Relaxed surfaces of Li2CaGeO4 (I-42m)

Miller indices refer to the conventional cell with roughly a = 5.1 Å, c = 6.6 Å. A slab's termination, or an adsorbate's site, needn't be the most stable one. Unless it was free, the lattice is the bulk crystal's, which may come from another functional.

A (001) slab (4 Ca, 4 Ge, 8 Li and 16 O atoms), relaxed in r2SCAN:
32
Lattice="5.1243 0 0 0 5.1243 0 0 0 28.1867" pbc="T T F"
Li 0 2.562 7.459
O 1.345 1.617 8.202
O 3.779 3.508 8.202
Ge 2.562 2.562 9.067
Ca 0 0 9.352
O 3.536 1.509 10.117
O 1.588 3.615 10.117
Li 0 2.562 10.716
Li 2.562 0 10.788
O 1.002 1.031 11.456
O 4.122 4.093 11.456
Ca 2.562 2.562 12.366
Ge 0 0 12.483
O 4.068 1.039 13.427
O 1.056 4.085 13.427
Li 2.562 0 14.108
Li 0 2.562 14.079
O 1.506 1.523 14.759
O 3.618 3.602 14.759
Ge 2.562 2.562 15.704
Ca 0 0 15.821
O 3.564 1.531 16.731
O 1.56 3.593 16.731
Li 0 2.562 17.399
Li 2.562 0 17.471
O 0.974 1.053 18.07
O 4.15 4.071 18.07
Ca 2.562 2.562 18.835
Ge 0 0 19.12
O 3.907 0.946 19.985
O 1.217 4.179 19.985
Li 2.562 0 20.728

A (101) slab (6 Ca, 6 Ge, 12 Li and 24 O atoms), relaxed in r2SCAN:
48
Lattice="5.1243 0 0 0 8.3426 0 0 0 27.1512" pbc="T T F"
Ca 0.092 0.228 7.832
O 4.343 2.291 7.969
O 1.337 6.777 8.152
Li 0.065 5.381 8.546
Li 2.864 1.568 8.926
O 3.582 8.177 9.269
Ge 0.033 2.671 9.478
O 0.941 4.134 9.531
Ge 2.496 6.78 9.477
O 1.119 1.257 9.677
O 3.611 5.456 9.73
Li 2.568 3.944 10.43
Li 5.083 8.072 10.578
O 3.96 2.578 10.783
O 1.541 6.993 10.965
Ca 0.014 5.265 11.516
Ca 2.497 0.983 11.645
O 1.459 3.477 12.151
O 4.086 7.655 12.163
Li 5.044 2.325 12.495
Li 2.563 6.488 12.569
O 3.589 5.002 13.332
O 0.964 0.893 13.428
Ge 2.519 3.617 13.542
Ge 5.081 7.797 13.61
O 3.526 2.178 13.723
O 1.027 6.412 13.82
Li 0.001 4.926 14.583
Li 2.482 0.746 14.656
O 1.524 3.759 14.989
O 4.022 7.937 15
Ca 5.059 2.088 15.506
Ca 2.576 6.149 15.635
O 4.103 4.421 16.187
O 1.398 0.493 16.368
Li 2.521 3.342 16.573
Li 0.006 7.469 16.721
O 1.049 5.958 17.421
O 3.681 1.814 17.474
O 3.504 7.28 17.62
Ge 2.596 0.4 17.673
Ge 5.058 4.634 17.674
O 1.02 3.237 17.882
Li 0.302 1.503 18.225
Li 2.627 6.033 18.605
O 3.899 4.637 18.999
O 1.781 0.781 19.183
Ca 2.654 2.844 19.319

A (100) slab (5 Ca, 5 Ge, 10 Li and 20 O atoms), relaxed in r2SCAN:
40
Lattice="5.1243 0 0 0 6.5834 0 0 0 27.3383" pbc="T T F"
O 4.356 1.957 7.582
O 0.768 4.626 7.582
Ge 0 3.292 8.384
Ca 0 0 8.478
Li 2.857 1.942 8.695
Li 2.267 4.642 8.695
O 1.193 2.487 9.478
O 3.931 4.096 9.478
O 3.658 0.916 10.094
O 1.466 5.667 10.094
Li 0.045 1.681 11.04
Li 5.079 4.902 11.04
Ge 2.562 0 11.113
Ca 2.562 3.292 11.19
O 1.553 1.028 12.135
O 3.571 5.556 12.135
O 4.107 2.293 12.636
O 1.017 4.291 12.636
Ca 0 0 13.669
Li 2.562 1.641 13.669
Ge 0 3.292 13.669
Li 2.562 4.942 13.669
O 1.017 2.293 14.702
O 4.107 4.291 14.702
O 3.571 1.028 15.204
O 1.553 5.556 15.204
Ca 2.562 3.292 16.149
Ge 2.562 0 16.226
Li 5.079 1.681 16.299
Li 0.045 4.902 16.299
O 1.466 0.916 17.245
O 3.658 5.667 17.245
O 3.931 2.487 17.861
O 1.193 4.096 17.861
Li 2.267 1.942 18.644
Li 2.857 4.642 18.644
Ca 0 0 18.86
Ge 0 3.292 18.954
O 0.768 1.957 19.757
O 4.356 4.626 19.757

A (001) slab (6 Ca, 6 Ge, 12 Li and 24 O atoms), relaxed in r2SCAN with the first 14 atoms held:
48
Lattice="5.1243 0 0 0 5.1243 0 0 0 34.7701" pbc="T T F"
O 1.527 1.527 14.757
O 3.597 3.597 14.757
Ca 0 0 15.739
Ge 2.562 2.562 15.739
O 3.597 1.527 16.722
O 1.527 3.597 16.722
Li 2.562 0 17.385
Li 0 2.562 17.385
O 1.035 1.035 18.048
O 4.09 4.09 18.048
Ge 0 0 19.031
Ca 2.562 2.562 19.031
O 4.09 1.035 20.013
O 1.035 4.09 20.013
Li 0 2.562 7.463
O 1.346 1.616 8.205
O 3.778 3.508 8.205
Ge 2.562 2.562 9.073
Ca 0 0 9.345
O 3.539 1.508 10.118
O 1.585 3.616 10.118
Li 0 2.562 10.716
Li 2.562 0 10.784
O 1.007 1.032 11.454
O 4.118 4.092 11.454
Ca 2.562 2.562 12.393
Ge 0 0 12.472
O 4.079 1.034 13.435
O 1.045 4.09 13.435
Li 2.562 0 14.104
Li 0 2.562 14.092
Li 2.562 0 20.678
Li 0 2.562 20.666
O 1.517 1.528 21.335
O 3.608 3.596 21.335
Ge 2.562 2.562 22.298
Ca 0 0 22.377
O 3.569 1.53 23.316
O 1.555 3.594 23.316
Li 0 2.562 23.986
Li 2.562 0 24.054
O 0.977 1.054 24.652
O 4.147 4.07 24.652
Ca 2.562 2.562 25.425
Ge 0 0 25.697
O 3.909 0.946 26.565
O 1.216 4.179 26.565
Li 2.562 0 27.307
